Relaxed crystal structures

Ti3NbSi3 (Pm-3m), relaxed in r2SCAN:
{"group": "Pm-3m", "cell": {"a": 5.008}, "sites": [["Nb", "1a", 0, 0, 0], ["Ti", "3c", 0, 0.5, 0.5], ["Si", "3d", 0.5, 0, 0]]}

Ti3NbP3 (Pm-3m), relaxed in r2SCAN:
{"group": "Pm-3m", "cell": {"a": 4.935}, "sites": [["Nb", "1a", 0, 0, 0], ["Ti", "3c", 0, 0.5, 0.5], ["P", "3d", 0.5, 0, 0]]}

Ti2NbC2 (C2/c), relaxed in PBEsol:
{"group": "C2/c", "cell": {"a": 5.307, "b": 9.174, "c": 5.318, "beta": 108.93}, "sites": [["Ti", "4e", 0, 0.0689, 0.25], ["Ti", "4e", 0, 0.7512, 0.25], ["Nb", "4e", 0, 0.4299, 0.25], ["C", "8f", 0.246, 0.0864, 0.0017]]}
